Relaxed structures from a DFT study of the CsCl-type RuAl(110) / Si-terminated fluorite CoSi2(111) junction

They can include metastable forms and reference structures, such as a clean host or a free molecule. Learned potentials proposed many of the starting structures, and made any amorphous part.

The stack (40 Al, 32 Co, 40 Ru and 64 Si atoms), relaxed in r2SCAN under constraints:
176
Lattice="9.919 0 0 -1.6097 10.0091 0 0 0 35" pbc="T T F"
Ru 3.619 0.626 6.5
Al 8.579 0.626 6.5
Ru 0.938 1.877 6.5
Al 5.898 1.877 6.5
Al 3.217 3.128 6.5
Ru 8.176 3.128 6.5
Al 0.536 4.379 6.5
Ru 5.495 4.379 6.5
Ru 2.814 5.63 6.5
Al 7.774 5.63 6.5
Ru 0.133 6.881 6.5
Al 5.093 6.881 6.5
Al 2.412 8.132 6.5
Ru 7.371 8.132 6.5
Al -0.269 9.384 6.5
Ru 4.69 9.384 6.5
Ru 0 0 8.62
Al 4.96 0 8.62
Al 2.279 1.251 8.62
Ru 7.238 1.251 8.62
Al -0.402 2.502 8.62
Ru 4.557 2.502 8.62
Ru 1.876 3.753 8.62
Al 6.836 3.753 8.62
Ru -0.805 5.005 8.62
Al 4.155 5.005 8.62
Al 1.474 6.256 8.62
Ru 6.433 6.256 8.62
Al -1.207 7.507 8.62
Ru 3.752 7.507 8.62
Ru 1.071 8.758 8.62
Al 6.031 8.758 8.62
Ru 3.618 0.625 10.746
Al 8.565 0.628 10.689
Ru 0.946 1.884 10.727
Al 5.884 1.885 10.694
Al 3.242 3.124 10.708
Al 0.516 4.387 10.725
Ru 5.505 4.382 10.733
Ru 2.812 5.625 10.731
Al 7.77 5.627 10.741
Ru 0.127 6.876 10.742
Al 5.1 6.884 10.734
Al 2.418 8.127 10.716
Ru 7.381 8.129 10.73
Al -0.254 9.379 10.696
Ru 4.679 9.391 10.745
Ru 8.175 3.127 10.753
Ru 0 0.033 12.755
Ru 7.203 1.28 12.803
Ru 4.58 2.485 12.844
Ru 1.89 3.723 12.788
Al 4.172 5.005 12.832
Ru 3.755 7.504 12.844
Ru 1.077 8.756 12.819
Al 6.024 8.757 12.821
Al 2.29 1.242 12.893
Al 9.508 2.522 12.882
Al 6.842 3.777 12.902
Ru 9.095 4.998 12.896
Al 1.461 6.252 12.867
Ru 6.447 6.26 12.885
Al -1.183 7.503 12.883
Al 3.337 9.999 12.915
Al 8.519 0.639 14.693
Al 3.289 3.139 14.816
Al 0.64 4.333 14.782
Al -0.331 9.412 14.769
Al 5.89 1.857 14.916
Al 5.074 6.93 14.941
Al 2.443 8.106 14.868
Ru 5.52 4.387 15.034
Ru 2.861 5.597 15.012
Al 7.786 5.704 14.975
Ru 7.38 8.186 14.961
Ru 0.855 1.87 15.094
Ru 0.217 6.878 15.113
Ru 4.725 9.404 15.063
Ru 3.53 0.572 15.169
Ru 8.276 3.221 15.635
Si 2.53 2.121 16.921
Si -0.364 4.988 16.939
Si 9.175 1.054 16.997
Si 6.106 3.463 17.033
Si 6.813 7.34 17.037
Si 0.467 8.49 16.973
Si 3.64 9.892 16.976
Si 3.398 6.189 17.1
Co 6.945 1.413 17.445
Co 3.903 3.982 17.444
Co 0.41 2.863 17.549
Co 7.427 5.167 17.598
Co 1.201 6.44 17.581
Co 4.687 7.878 17.648
Co 8.25 8.996 17.675
Co 3.27 0.215 17.833
Si 4.711 1.92 18.399
Si 8.236 3.147 18.409
Si 1.857 4.406 18.432
Si 5.367 5.707 18.407
Si -1.013 6.899 18.425
Si 6.092 9.46 18.431
Si 1.183 0.73 18.504
Si 2.511 8.18 18.474
Si 6.883 1.477 19.867
Si 0.467 2.769 19.913
Si 3.991 4.001 19.865
Si 7.502 5.243 19.932
Si 1.134 6.482 19.92
Si 4.643 7.778 19.953
Si 8.17 8.999 19.97
Si 3.351 0.243 20.055
Co 1.201 0.704 20.736
Co 4.771 1.956 20.66
Co 8.241 3.173 20.673
Co 1.875 4.415 20.689
Co 5.362 5.688 20.668
Co -1.014 6.906 20.681
Co 2.5 8.17 20.727
Co 6.029 9.45 20.695
Si 2.628 2.37 21.448
Si 6.118 3.641 21.447
Si -0.272 4.846 21.44
Si 3.238 6.104 21.449
Si 6.762 7.366 21.445
Si 3.886 9.883 21.448
Si 8.985 1.132 21.455
Si 0.345 8.614 21.458
Si 1.221 0.702 22.998
Si 4.739 1.953 22.998
Si 8.258 3.204 22.998
Si 1.857 4.455 22.998
Si 5.376 5.706 22.998
Si -1.025 6.958 22.998
Si 2.493 8.209 22.998
Si 6.012 9.46 22.998
Co 9.001 1.139 23.751
Co 2.601 2.39 23.751
Co 6.119 3.641 23.751
Co -0.281 4.892 23.751
Co 3.237 6.143 23.751
Co 6.755 7.395 23.751
Co 0.355 8.646 23.751
Co 3.873 9.897 23.751
Si 3.344 0.325 24.505
Si 6.863 1.576 24.505
Si 0.462 2.827 24.505
Si 3.981 4.078 24.505
Si 7.499 5.329 24.505
Si 1.099 6.581 24.505
Si 4.617 7.832 24.505
Si 8.135 9.083 24.505
Si 9 1.147 26.052
Si 2.599 2.398 26.052
Si 6.117 3.649 26.052
Si -0.283 4.9 26.052
Si 3.235 6.152 26.052
Si 6.754 7.403 26.052
Si 0.353 8.654 26.052
Si 3.871 9.905 26.052
Co 3.343 0.333 26.806
Co 6.861 1.584 26.806
Co 0.46 2.835 26.806
Co 3.979 4.086 26.806
Co 7.497 5.337 26.806
Co 1.097 6.589 26.806
Co 4.615 7.84 26.806
Co 8.134 9.091 26.806
Si 1.204 0.77 27.559
Si 4.723 2.021 27.559
Si 8.241 3.272 27.559
Si 1.84 4.523 27.559
Si 5.359 5.775 27.559
Si -1.042 7.026 27.559
Si 2.477 8.277 27.559
Si 5.995 9.528 27.559

The stack (40 Al, 32 Co, 40 Ru and 64 Si atoms), relaxed in r2SCAN under constraints:
176
Lattice="9.919 0 0 -1.6097 10.0091 0 0 0 35" pbc="T T F"
Ru 3.619 0.626 6.5
Al 8.579 0.626 6.5
Ru 0.938 1.877 6.5
Al 5.898 1.877 6.5
Al 3.217 3.128 6.5
Ru 8.176 3.128 6.5
Al 0.536 4.379 6.5
Ru 5.495 4.379 6.5
Ru 2.814 5.63 6.5
Al 7.774 5.63 6.5
Ru 0.133 6.881 6.5
Al 5.093 6.881 6.5
Al 2.412 8.132 6.5
Ru 7.371 8.132 6.5
Al -0.269 9.384 6.5
Ru 4.69 9.384 6.5
Ru 0 0 8.62
Al 4.96 0 8.62
Al 2.279 1.251 8.62
Ru 7.238 1.251 8.62
Al -0.402 2.502 8.62
Ru 4.557 2.502 8.62
Ru 1.876 3.753 8.62
Al 6.836 3.753 8.62
Ru -0.805 5.005 8.62
Al 4.155 5.005 8.62
Al 1.474 6.256 8.62
Ru 6.433 6.256 8.62
Al -1.207 7.507 8.62
Ru 3.752 7.507 8.62
Ru 1.071 8.758 8.62
Al 6.031 8.758 8.62
Ru 3.611 0.62 10.742
Al 8.585 0.627 10.735
Ru 0.947 1.873 10.732
Al 5.904 1.87 10.717
Al 3.232 3.123 10.696
Ru 8.165 3.135 10.745
Al 0.522 4.381 10.69
Ru 5.493 4.378 10.746
Ru 2.822 5.638 10.727
Al 7.758 5.638 10.695
Al 5.118 6.877 10.708
Al 2.391 8.14 10.726
Ru 7.381 8.135 10.734
Al -0.274 9.38 10.742
Ru 4.688 9.377 10.732
Ru 0.131 6.88 10.753
Ru 7.239 1.247 12.847
Ru 4.562 2.499 12.819
Al 9.509 2.5 12.824
Ru 1.877 3.784 12.756
Ru 9.078 5.034 12.803
Ru 6.454 6.238 12.847
Ru 3.765 7.475 12.789
Al 6.048 8.757 12.836
Ru 0.012 0.004 12.888
Al 2.301 1.246 12.887
Al 6.823 3.743 12.914
Al 4.164 4.995 12.894
Al 1.463 6.273 12.882
Al -1.204 7.529 12.906
Ru 1.049 8.75 12.896
Al 3.335 10.004 12.864
Al 0.473 4.392 14.69
Al 3.159 3.153 14.774
Al 5.162 6.894 14.823
Al 2.513 8.082 14.783
Al 8.557 0.673 14.947
Al 5.924 1.853 14.871
Al 7.765 5.608 14.916
Ru 0.948 1.933 14.967
Ru 7.397 8.14 15.043
Ru 4.731 9.35 15.011
Al -0.26 9.456 14.979
Ru 3.703 0.617 15.11
Ru 8.209 3.146 15.065
Ru 2.728 5.619 15.093
Ru 5.408 4.329 15.165
Ru 0.227 6.965 15.632
Si 4.396 5.86 16.922
Si 1.499 8.725 16.94
Si 0.371 1.068 17.037
Si 3.934 2.205 16.982
Si 7.114 3.62 16.976
Si 1.122 4.783 16.997
Si 7.972 7.196 17.037
Si 5.262 9.924 17.105
Co 8.812 5.149 17.444
Co 5.77 7.719 17.446
Co 2.274 6.597 17.549
Co 4.677 0.159 17.585
Co 8.161 1.608 17.644
Co -0.629 8.904 17.593
Co 1.806 2.72 17.684
Co 5.132 3.948 17.828
Si 2.46 0.622 18.43
Si -0.352 3.187 18.433
Si 6.575 5.653 18.399
Si 0.182 6.883 18.409
Si 3.724 8.136 18.435
Si 7.233 9.442 18.408
Si 5.985 1.906 18.474
Si 3.049 4.465 18.506
Si 4.609 0.204 19.924
Si 8.748 5.209 19.868
Si 2.332 6.501 19.916
Si 5.857 7.733 19.868
Si -0.552 8.973 19.932
Si 8.117 1.501 19.953
Si 1.726 2.721 19.975
Si 5.216 3.972 20.054
Co 2.459 0.628 20.685
Co 5.974 1.893 20.728
Co -0.417 3.173 20.697
Co 3.066 4.436 20.738
Co 6.636 5.687 20.661
Co 0.187 6.905 20.675
Co 3.74 8.145 20.692
Co 7.227 9.421 20.67
Si 0.316 1.089 21.447
Si 7.36 3.605 21.45
Si 7.983 7.372 21.448
Si 1.592 8.577 21.443
Si 3.819 2.336 21.46
Si 0.931 4.863 21.456
Si 4.493 6.101 21.451
Si 5.103 9.836 21.451
Si 2.452 0.672 23
Si 5.971 1.923 23
Si -0.43 3.174 23
Si 3.089 4.425 23
Si 6.607 5.677 23
Si 0.206 6.928 23
Si 3.725 8.179 23
Si 7.243 9.43 23
Co 0.314 1.109 23.754
Co 3.832 2.36 23.754
Co 7.351 3.611 23.754
Co 0.95 4.863 23.754
Co 4.468 6.114 23.754
Co 7.987 7.365 23.754
Co 1.586 8.616 23.754
Co 5.105 9.867 23.754
Si 4.576 0.295 24.507
Si 8.094 1.546 24.507
Si 1.694 2.797 24.507
Si 5.212 4.048 24.507
Si 8.73 5.3 24.507
Si 2.33 6.551 24.507
Si 5.848 7.802 24.507
Si -0.552 9.053 24.507
Si 0.312 1.117 26.055
Si 3.83 2.368 26.055
Si 7.349 3.619 26.055
Si 0.948 4.871 26.055
Si 4.467 6.122 26.055
Si 7.985 7.373 26.055
Si 1.584 8.624 26.055
Si 5.103 9.875 26.055
Co 4.574 0.303 26.808
Co 8.092 1.554 26.808
Co 1.692 2.805 26.808
Co 5.21 4.057 26.808
Co 8.729 5.308 26.808
Co 2.328 6.559 26.808
Co 5.846 7.81 26.808
Co -0.554 9.061 26.808
Si 2.435 0.74 27.562
Si 5.954 1.991 27.562
Si -0.447 3.242 27.562
Si 3.072 4.494 27.562
Si 6.59 5.745 27.562
Si 0.189 6.996 27.562
Si 3.708 8.247 27.562
Si 7.226 9.498 27.562

The stack (40 Al, 32 Co, 40 Ru and 64 Si atoms), relaxed in r2SCAN under constraints:
176
Lattice="9.919 0 0 -1.6097 10.0091 0 0 0 35" pbc="T T F"
Ru 3.619 0.626 6.5
Al 8.579 0.626 6.5
Ru 0.938 1.877 6.5
Al 5.898 1.877 6.5
Al 3.217 3.128 6.5
Ru 8.176 3.128 6.5
Al 0.536 4.379 6.5
Ru 5.495 4.379 6.5
Ru 2.814 5.63 6.5
Al 7.774 5.63 6.5
Ru 0.133 6.881 6.5
Al 5.093 6.881 6.5
Al 2.412 8.132 6.5
Ru 7.371 8.132 6.5
Al -0.269 9.384 6.5
Ru 4.69 9.384 6.5
Ru 0 0 8.62
Al 4.96 0 8.62
Al 2.279 1.251 8.62
Ru 7.238 1.251 8.62
Al -0.402 2.502 8.62
Ru 4.557 2.502 8.62
Ru 1.876 3.753 8.62
Al 6.836 3.753 8.62
Ru -0.805 5.005 8.62
Al 4.155 5.005 8.62
Al 1.474 6.256 8.62
Ru 6.433 6.256 8.62
Al -1.207 7.507 8.62
Ru 3.752 7.507 8.62
Ru 1.071 8.758 8.62
Al 6.031 8.758 8.62
Al 8.593 0.624 10.715
Ru 0.961 1.878 10.722
Al 5.877 1.882 10.732
Al 3.227 3.126 10.737
Ru 8.168 3.124 10.732
Al 0.542 4.383 10.727
Ru 2.824 5.627 10.741
Al 7.782 5.624 10.706
Ru 0.126 6.89 10.745
Al 5.108 6.877 10.695
Al 2.399 8.137 10.692
Ru 7.369 8.13 10.744
Al -0.294 9.39 10.701
Ru 4.695 9.392 10.721
Ru 3.609 0.627 10.753
Ru 5.488 4.374 10.755
Ru 7.242 1.235 12.811
Al -0.352 2.495 12.771
Ru -0.805 5.014 12.834
Ru 6.45 6.245 12.814
Ru 3.753 7.516 12.759
Ru 1.024 8.791 12.804
Al 4.949 0.011 12.854
Al 2.269 1.27 12.924
Ru 4.536 2.482 12.916
Al 6.82 3.744 12.885
Ru 1.91 3.766 12.865
Al 4.186 4.99 12.927
Al 1.468 6.256 12.853
Al 8.699 7.506 12.915
Al 6.013 8.759 12.875
Ru 8.306 9.997 12.853
Al 2.332 8.127 14.661
Al 6.009 1.827 14.848
Al 5.091 6.892 14.76
Al 8.598 0.626 14.855
Ru 8.323 3.108 14.912
Al 0.56 4.457 14.866
Al 7.779 5.597 14.887
Al -0.311 9.366 14.901
Ru 0.916 1.901 15.046
Al 3.178 3.203 14.979
Ru 2.853 5.729 15.057
Ru 0.116 6.907 15.101
Ru 7.254 8.113 15.127
Ru 4.529 9.373 15.07
Ru 5.569 4.295 15.172
Ru 3.58 0.632 15.64
Si 4.748 2.449 16.946
Si 8.727 7.304 16.939
Si 6.04 9.583 16.913
Si 1.957 4.775 17.015
Si 5.363 5.853 17.049
Si 2.671 8.465 17.033
Si 1.243 0.876 17.052
Si 8.141 3.554 17.11
Co 8.974 1.434 17.445
Co 5.512 0.264 17.539
Co 2.56 2.587 17.542
Co -0.259 5.208 17.462
Co 0.466 8.852 17.469
Co 3.29 6.426 17.78
Co 6.711 7.634 17.766
Co 6.112 3.919 17.865
Si 3.387 0.574 18.392
Si 0.448 3.118 18.357
Si 1.117 6.832 18.409
Si 8.143 9.347 18.391
Si 6.885 1.837 18.459
Si 3.934 4.313 18.502
Si 7.526 5.617 18.469
Si 4.634 8.144 18.486
Si 5.506 0.17 19.91
Si 9.015 1.418 19.861
Si 2.591 2.639 19.907
Si -0.276 5.171 19.877
Si 0.38 8.901 19.87
Si 3.246 6.414 20.025
Si 6.76 7.669 20.019
Si 6.123 3.91 20.074
Co 0.463 3.108 20.645
Co 3.355 0.581 20.665
Co 6.903 1.817 20.716
Co 3.953 4.312 20.746
Co 7.538 5.604 20.734
Co 1.077 6.844 20.684
Co 4.619 8.121 20.738
Co 8.179 9.384 20.657
Si 1.223 1.056 21.443
Si 2.465 8.531 21.447
Si 4.739 2.244 21.456
Si 8.27 3.523 21.456
Si 1.818 4.786 21.458
Si 5.366 6.027 21.466
Si -1.029 7.319 21.458
Si 6.043 9.781 21.453
Si 3.351 0.608 23.005
Si 6.869 1.859 23.005
Si 0.469 3.11 23.005
Si 3.987 4.361 23.005
Si 7.505 5.612 23.005
Si 1.105 6.864 23.005
Si 4.623 8.115 23.005
Si 8.142 9.366 23.005
Co 1.212 1.045 23.759
Co 4.731 2.296 23.759
Co 8.249 3.547 23.759
Co 1.848 4.798 23.759
Co 5.367 6.049 23.759
Co -1.034 7.301 23.759
Co 2.485 8.552 23.759
Co 6.003 9.803 23.759
Si 5.474 0.231 24.512
Si 8.993 1.482 24.512
Si 2.592 2.733 24.512
Si 6.11 3.984 24.512
Si -0.29 5.235 24.512
Si 3.228 6.487 24.512
Si 6.747 7.738 24.512
Si 0.346 8.989 24.512
Si 1.21 1.053 26.059
Si 4.729 2.304 26.059
Si 8.247 3.555 26.059
Si 1.847 4.806 26.059
Si 5.365 6.058 26.059
Si -1.036 7.309 26.059
Si 2.483 8.56 26.059
Si 6.001 9.811 26.059
Co 5.472 0.239 26.813
Co 8.991 1.49 26.813
Co 2.59 2.741 26.813
Co 6.109 3.992 26.813
Co -0.292 5.243 26.813
Co 3.226 6.495 26.813
Co 6.745 7.746 26.813
Co 0.344 8.997 26.813
Si 3.334 0.676 27.567
Si 6.852 1.927 27.567
Si 0.452 3.178 27.567
Si 3.97 4.429 27.567
Si 7.488 5.681 27.567
Si 1.088 6.932 27.567
Si 4.606 8.183 27.567
Si 8.125 9.434 27.567

The stack (40 Al, 33 Co, 40 Ru and 66 Si atoms), relaxed in r2SCAN under constraints:
179
Lattice="9.919 0 0 -1.6097 10.0091 0 0 0 35" pbc="T T F"
Ru 3.619 0.626 6.5
Al 8.579 0.626 6.5
Ru 0.938 1.877 6.5
Al 5.898 1.877 6.5
Al 3.217 3.128 6.5
Ru 8.176 3.128 6.5
Al 0.536 4.379 6.5
Ru 5.495 4.379 6.5
Ru 2.814 5.63 6.5
Al 7.774 5.63 6.5
Ru 0.133 6.881 6.5
Al 5.093 6.881 6.5
Al 2.412 8.132 6.5
Ru 7.371 8.132 6.5
Al -0.269 9.384 6.5
Ru 4.69 9.384 6.5
Ru 0 0 8.62
Al 4.96 0 8.62
Al 2.279 1.251 8.62
Ru 7.238 1.251 8.62
Al -0.402 2.502 8.62
Ru 4.557 2.502 8.62
Ru 1.876 3.753 8.62
Al 6.836 3.753 8.62
Ru -0.805 5.005 8.62
Al 4.155 5.005 8.62
Al 1.474 6.256 8.62
Ru 6.433 6.256 8.62
Al -1.207 7.507 8.62
Ru 3.752 7.507 8.62
Ru 1.071 8.758 8.62
Al 6.031 8.758 8.62
Ru 3.628 0.623 10.73
Al 8.561 0.631 10.708
Ru 0.948 1.878 10.718
Al 5.886 1.88 10.718
Al 3.235 3.124 10.732
Ru 8.159 3.135 10.727
Al 0.533 4.378 10.723
Ru 5.492 4.379 10.749
Al 7.786 5.629 10.703
Ru 0.143 6.872 10.739
Al 5.085 6.881 10.717
Al 2.391 8.133 10.724
Ru 7.367 8.132 10.725
Al -0.251 9.37 10.718
Ru 4.678 9.379 10.73
Ru 2.82 5.63 10.754
Ru 0.007 0.01 12.771
Al 2.353 1.237 12.807
Ru 7.205 1.284 12.835
Al 9.487 2.525 12.791
Ru 1.902 3.762 12.839
Ru 9.101 5.006 12.846
Ru 6.442 6.237 12.808
Al -1.185 7.495 12.832
Ru 3.71 7.5 12.847
Al 5.986 8.785 12.823
Ru 4.591 2.502 12.91
Al 6.836 3.764 12.926
Al 4.159 4.983 12.919
Al 1.463 6.25 12.914
Ru 1.071 8.739 12.904
Al 3.339 10.001 12.857
Al 8.533 0.658 14.741
Al 5.096 6.877 14.682
Ru 0.972 1.844 14.843
Al 0.543 4.387 14.804
Al 3.218 3.129 14.877
Al 7.764 5.653 14.884
Al 2.408 8.055 14.943
Ru 7.372 8.168 14.908
Al -0.286 9.348 14.865
Al 5.924 1.92 15.003
Ru 3.672 0.539 15.239
Ru 8.254 3.172 15.206
Ru 4.696 9.471 15.198
Ru 5.499 4.364 15.347
Ru 2.782 5.607 15.313
Ru 0.071 6.821 15.259
Si 5.861 8.015 16.69
Co 9.628 0.229 16.752
Si 1.962 1.066 16.765
Si 0.086 2.655 16.757
Si 4.587 6.028 16.924
Si 8.606 7.949 16.903
Si 7.286 0.425 17.242
Si 4.421 2.957 17.181
Si 7.648 4.291 17.232
Si 1.277 5.622 17.163
Si 2.06 9.181 17.317
Co 2.117 3.383 17.654
Co 5.098 0.833 17.86
Co 2.866 7.088 17.934
Co -0.789 6.044 18.019
Co 8.398 2.227 18.055
Co 5.645 4.593 18.156
Co -0.085 9.481 18.261
Co 6.913 8.604 18.445
Si 6.333 2.56 18.847
Si -0.041 3.96 18.792
Si 3.457 4.98 18.821
Si 7.002 6.291 18.832
Si 0.802 7.502 18.82
Si 4.278 8.796 18.787
Si 9.516 0.523 18.927
Si 2.993 1.302 18.863
Si 2.106 3.362 20.226
Si 5.065 0.83 20.278
Si -0.758 5.905 20.345
Si 2.813 7.106 20.28
Si 8.497 2.192 20.372
Si 5.646 4.608 20.391
Si 6.255 8.324 20.531
Si -0.029 9.649 20.482
Co 9.304 0.024 21.055
Co 2.924 1.357 21.071
Co 6.379 2.516 21.12
Co 0.02 3.818 21.057
Co 3.477 5.033 21.073
Co 7.035 6.274 21.143
Co 0.674 7.554 21.093
Co 4.143 8.792 21.084
Si 7.152 0.469 21.872
Si 0.757 1.758 21.872
Si 4.262 3.01 21.881
Si 7.795 4.22 21.86
Si 1.376 5.491 21.864
Si 4.868 6.705 21.868
Si 8.449 7.97 21.887
Si 2.044 9.27 21.871
Si 9.285 0.063 23.408
Si 2.884 1.314 23.408
Si 6.403 2.565 23.408
Si 0.002 3.816 23.408
Si 3.52 5.067 23.408
Si 7.039 6.318 23.408
Si 0.638 7.57 23.408
Si 4.157 8.821 23.408
Co 7.146 0.5 24.161
Co 0.746 1.751 24.161
Co 4.264 3.002 24.161
Co 7.782 4.253 24.161
Co 1.382 5.504 24.161
Co 4.9 6.756 24.161
Co 8.419 8.007 24.161
Co 2.018 9.258 24.161
Si 5.008 0.937 24.915
Si 8.526 2.188 24.915
Si 2.125 3.439 24.915
Si 5.644 4.69 24.915
Si -0.757 5.941 24.915
Si 2.762 7.193 24.915
Si 6.28 8.444 24.915
Si -0.121 9.695 24.915
Si 7.144 0.508 26.462
Si 0.744 1.759 26.462
Si 4.262 3.01 26.462
Si 7.781 4.261 26.462
Si 1.38 5.512 26.462
Si 4.898 6.764 26.462
Si 8.417 8.015 26.462
Si 2.016 9.266 26.462
Co 5.006 0.945 27.215
Co 8.524 2.196 27.215
Co 2.124 3.447 27.215
Co 5.642 4.698 27.215
Co -0.759 5.949 27.215
Co 2.76 7.201 27.215
Co 6.278 8.452 27.215
Co -0.122 9.703 27.215
Si 9.268 0.131 27.969
Si 2.867 1.382 27.969
Si 6.386 2.633 27.969
Si -0.015 3.884 27.969
Si 3.503 5.135 27.969
Si 7.022 6.387 27.969
Si 0.621 7.638 27.969
Si 4.14 8.889 27.969

One of the parted halves (40 Al and 40 Ru atoms), relaxed in r2SCAN with the first 32 atoms held:
80
Lattice="9.919 0 0 -1.6097 10.0091 0 0 0 35" pbc="T T F"
Ru 3.619 0.626 6.5
Al 8.579 0.626 6.5
Ru 0.938 1.877 6.5
Al 5.898 1.877 6.5
Al 3.217 3.128 6.5
Ru 8.176 3.128 6.5
Al 0.536 4.379 6.5
Ru 5.495 4.379 6.5
Ru 2.814 5.63 6.5
Al 7.774 5.63 6.5
Ru 0.133 6.881 6.5
Al 5.093 6.881 6.5
Al 2.412 8.132 6.5
Ru 7.371 8.132 6.5
Al -0.269 9.384 6.5
Ru 4.69 9.384 6.5
Ru 0 0 8.62
Al 4.96 0 8.62
Al 2.279 1.251 8.62
Ru 7.238 1.251 8.62
Al -0.402 2.502 8.62
Ru 4.557 2.502 8.62
Ru 1.876 3.753 8.62
Al 6.836 3.753 8.62
Ru -0.805 5.005 8.62
Al 4.155 5.005 8.62
Al 1.474 6.256 8.62
Ru 6.433 6.256 8.62
Al -1.207 7.507 8.62
Ru 3.752 7.507 8.62
Ru 1.071 8.758 8.62
Al 6.031 8.758 8.62
Ru 3.618 0.623 10.73
Al 8.578 0.623 10.724
Ru 0.937 1.874 10.73
Al 5.896 1.874 10.723
Al 3.215 3.125 10.724
Ru 8.175 3.125 10.73
Al 0.534 4.376 10.724
Ru 5.494 4.376 10.73
Ru 2.813 5.627 10.73
Al 7.772 5.627 10.724
Ru 0.132 6.878 10.73
Al 5.091 6.879 10.724
Al 2.41 8.13 10.723
Ru 7.37 8.129 10.73
Al -0.27 9.381 10.723
Ru 4.689 9.381 10.73
Al 2.275 1.247 12.846
Ru 7.236 1.247 12.828
Ru 4.554 2.497 12.828
Al 9.515 2.497 12.846
Ru 1.874 3.749 12.829
Al 6.833 3.749 12.846
Al 4.153 4.999 12.845
Ru 9.112 4.999 12.829
Al 1.47 6.251 12.846
Ru 6.431 6.251 12.829
Ru 3.749 7.501 12.828
Al 8.71 7.501 12.846
Ru 1.069 8.754 12.828
Al 6.027 8.753 12.846
Al 3.348 10.003 12.846
Ru 8.306 10.003 12.828
Ru 3.617 0.618 14.95
Al 8.575 0.619 14.928
Al 5.894 1.871 14.929
Al 3.212 3.12 14.928
Ru 8.172 3.121 14.949
Al 0.533 4.372 14.93
Ru 2.812 5.623 14.95
Al 7.77 5.624 14.928
Al 5.09 6.876 14.929
Al 2.409 8.125 14.928
Ru 7.369 8.126 14.95
Al -0.272 9.378 14.929
Ru 0.934 1.87 14.953
Ru 5.491 4.374 14.952
Ru 0.131 6.875 14.951
Ru 4.687 9.378 14.952

One of the parted halves (32 Co and 64 Si atoms), relaxed in r2SCAN with the first 48 atoms held:
96
Lattice="9.919 0 0 -1.6097 10.0091 0 0 0 35" pbc="T T F"
Si 1.221 0.702 22.998
Si 4.739 1.953 22.998
Si 8.258 3.204 22.998
Si 1.857 4.455 22.998
Si 5.376 5.706 22.998
Si -1.025 6.958 22.998
Si 2.493 8.209 22.998
Si 6.012 9.46 22.998
Co 9.001 1.139 23.751
Co 2.601 2.39 23.751
Co 6.119 3.641 23.751
Co -0.281 4.892 23.751
Co 3.237 6.143 23.751
Co 6.755 7.395 23.751
Co 0.355 8.646 23.751
Co 3.873 9.897 23.751
Si 3.344 0.325 24.505
Si 6.863 1.576 24.505
Si 0.462 2.827 24.505
Si 3.981 4.078 24.505
Si 7.499 5.329 24.505
Si 1.099 6.581 24.505
Si 4.617 7.832 24.505
Si 8.135 9.083 24.505
Si 9 1.147 26.052
Si 2.599 2.398 26.052
Si 6.117 3.649 26.052
Si -0.283 4.9 26.052
Si 3.235 6.152 26.052
Si 6.754 7.403 26.052
Si 0.353 8.654 26.052
Si 3.871 9.905 26.052
Co 3.343 0.333 26.806
Co 6.861 1.584 26.806
Co 0.46 2.835 26.806
Co 3.979 4.086 26.806
Co 7.497 5.337 26.806
Co 1.097 6.589 26.806
Co 4.615 7.84 26.806
Co 8.134 9.091 26.806
Si 1.204 0.77 27.559
Si 4.723 2.021 27.559
Si 8.241 3.272 27.559
Si 1.84 4.523 27.559
Si 5.359 5.775 27.559
Si -1.042 7.026 27.559
Si 2.477 8.277 27.559
Si 5.995 9.528 27.559
Si 9.019 1.065 17.034
Si 2.619 2.316 17.033
Si 6.137 3.567 17.033
Si -0.264 4.818 17.034
Si 3.255 6.07 17.033
Si 6.772 7.32 17.035
Si 0.372 8.572 17.034
Si 3.89 9.823 17.034
Co 3.363 0.246 17.668
Co 6.881 1.497 17.668
Co 0.482 2.748 17.668
Co 3.999 3.999 17.668
Co 7.517 5.25 17.668
Co 1.117 6.501 17.668
Co 4.635 7.753 17.668
Co 8.153 9.003 17.668
Si 1.226 0.678 18.401
Si 4.744 1.93 18.401
Si 8.263 3.18 18.401
Si 1.863 4.432 18.401
Si 5.38 5.683 18.402
Si -1.02 6.933 18.401
Si 2.498 8.185 18.402
Si 6.016 9.436 18.401
Si 3.365 0.244 19.946
Si 6.883 1.495 19.946
Si 0.483 2.746 19.947
Si 4.001 3.998 19.946
Si 7.519 5.248 19.947
Si 1.119 6.5 19.947
Si 4.637 7.751 19.947
Si 8.156 9.002 19.947
Co 1.227 0.679 20.706
Co 4.745 1.93 20.706
Co 8.264 3.181 20.706
Co 1.863 4.433 20.706
Co 5.381 5.684 20.706
Co -1.019 6.935 20.706
Co 2.499 8.186 20.706
Co 6.018 9.437 20.706
Si 9.008 1.116 21.436
Si 2.607 2.368 21.435
Si 6.125 3.619 21.436
Si -0.275 4.87 21.435
Si 3.243 6.121 21.435
Si 6.762 7.372 21.436
Si 0.361 8.623 21.435
Si 3.879 9.874 21.435
